Relaxed surfaces of CaCo2B2 (Fddd)

Miller indices refer to the conventional cell with roughly a = 5.8 Å, b = 8.8 Å, c = 9.9 Å. A slab's termination, or an adsorbate's site, needn't be the most stable one. Unless it was free, the lattice is the bulk crystal's, which may come from another functional.

A (111) slab (8 B, 4 Ca and 8 Co atoms), relaxed in RPBE:
20
Lattice="5.2164 0 0 -1.5317 5.5653 0 0 0 22.5392" pbc="T T F"
Ca 3.939 1.237 7.485
B 2.613 3.635 8.001
Co 1.28 2.31 8.192
B 1.597 0.552 8.874
Co -1.228 4.571 9.008
Co 1.343 4.636 9.106
B 0.008 3.094 9.407
Co 0.22 1.28 10.218
B 2.684 5.313 10.394
Ca 2.842 2.412 10.729
Ca 0.221 4.662 11.81
B 0.379 1.761 12.145
Co 4.375 0.229 12.321
B 3.056 3.98 13.132
Co 1.721 2.438 13.433
Co 4.292 2.503 13.531
B 2.999 0.957 13.665
Co 1.784 4.764 14.347
B 0.45 3.439 14.538
Ca 0.656 0.271 15.054

A (111) slab with H added as an adsorbate (16 B, 8 Ca, 16 Co and 1 H atoms), relaxed in RPBE with the first 20 atoms held:
41
Lattice="3.6846 5.5653 0 -6.7481 5.5653 0 0 0 22.5392" pbc="T T F"
Ca -1.277 1.237 6.235
Ca -2.809 6.803 6.235
B -2.603 3.635 6.751
B -4.135 9.2 6.751
Co 1.28 2.31 6.942
Co -0.252 7.875 6.942
B -5.151 6.117 7.624
B 0.065 6.117 7.624
Co -1.228 4.571 7.758
Co -2.76 10.136 7.758
Co -3.874 4.636 7.856
Co 1.343 4.636 7.856
B 0.008 3.094 8.157
B -1.524 8.659 8.157
Co 0.22 1.28 8.968
Co -1.311 6.845 8.968
B -2.532 5.313 9.144
B 2.684 5.313 9.144
Ca -2.374 2.412 9.479
Ca -3.906 7.978 9.479
Ca -5.005 4.665 10.532
Ca 0.226 4.666 10.566
B 0.381 1.767 10.899
B -1.135 7.303 10.898
Co -2.384 5.785 11.083
Co 2.851 5.797 11.074
B -2.136 3.99 11.907
B -3.689 9.555 11.884
Co -5.014 8.017 12.184
Co 0.208 8.022 12.166
Co -0.912 2.506 12.286
Co -2.445 8.08 12.258
B -3.735 6.535 12.41
B 1.468 6.527 12.411
Co 1.802 4.779 13.106
Co -3.447 4.787 13.158
B -1.061 8.999 13.236
B 0.462 3.459 13.287
Ca -0.897 5.842 13.825
Ca -6.025 5.861 13.823
H -3.51 5.384 14.598

A (111) slab with H added as an adsorbate (16 B, 8 Ca, 16 Co and 1 H atoms), relaxed in RPBE with the first 20 atoms held:
41
Lattice="3.6846 5.5653 0 -6.7481 5.5653 0 0 0 22.5392" pbc="T T F"
Ca -1.277 1.237 6.235
Ca -2.809 6.803 6.235
B -2.603 3.635 6.751
B -4.135 9.2 6.751
Co 1.28 2.31 6.942
Co -0.252 7.875 6.942
B -5.151 6.117 7.624
B 0.065 6.117 7.624
Co -1.228 4.571 7.758
Co -2.76 10.136 7.758
Co -3.874 4.636 7.856
Co 1.343 4.636 7.856
B 0.008 3.094 8.157
B -1.524 8.659 8.157
Co 0.22 1.28 8.968
Co -1.311 6.845 8.968
B -2.532 5.313 9.144
B 2.684 5.313 9.144
Ca -2.374 2.412 9.479
Ca -3.906 7.978 9.479
Ca 0.217 4.654 10.545
Ca -4.992 4.671 10.55
B 0.389 1.74 10.908
B -1.149 7.334 10.89
Co -2.365 5.795 11.071
Co 2.824 5.793 11.085
B -2.136 3.994 11.896
B -3.68 9.552 11.867
Co -5.007 8.005 12.173
Co 0.205 8.026 12.171
Co -0.914 2.51 12.3
Co -2.446 8.082 12.265
B -3.738 6.525 12.409
B 1.465 6.545 12.433
Co -3.421 4.772 13.098
Co 1.783 4.773 13.093
B 0.474 3.438 13.284
B -1.071 9.015 13.28
Ca -6.083 5.819 13.782
Ca -0.902 5.926 13.757
H 0.836 4.224 14.354

A (111) slab with N added as an adsorbate (16 B, 8 Ca, 16 Co and 1 N atoms), relaxed in RPBE with the first 20 atoms held:
41
Lattice="3.6846 5.5653 0 -6.7481 5.5653 0 0 0 22.5392" pbc="T T F"
Ca -1.277 1.237 6.235
Ca -2.809 6.803 6.235
B -2.603 3.635 6.751
B -4.135 9.2 6.751
Co 1.28 2.31 6.942
Co -0.252 7.875 6.942
B -5.151 6.117 7.624
B 0.065 6.117 7.624
Co -1.228 4.571 7.758
Co -2.76 10.136 7.758
Co -3.874 4.636 7.856
Co 1.343 4.636 7.856
B 0.008 3.094 8.157
B -1.524 8.659 8.157
Co 0.22 1.28 8.968
Co -1.311 6.845 8.968
B -2.532 5.313 9.144
B 2.684 5.313 9.144
Ca -2.374 2.412 9.479
Ca -3.906 7.978 9.479
Ca 0.213 4.644 10.571
Ca -5.002 4.656 10.552
B 0.389 1.759 10.909
B -1.158 7.322 10.885
Co -2.371 5.779 11.068
Co 2.848 5.777 11.053
B -2.161 3.973 11.916
B -3.723 9.556 11.933
Co -5.065 8.032 12.225
Co 0.172 8.01 12.169
Co -2.466 8.059 12.248
Co -0.944 2.469 12.257
B 1.446 6.535 12.294
B -3.771 6.538 12.389
Co -3.463 4.779 13.08
Co 1.74 4.853 13.113
B -1.121 9.019 13.249
B 0.266 3.37 13.511
Ca -6.119 5.805 13.796
Ca -0.967 5.962 13.941
N 0.607 4.294 14.467
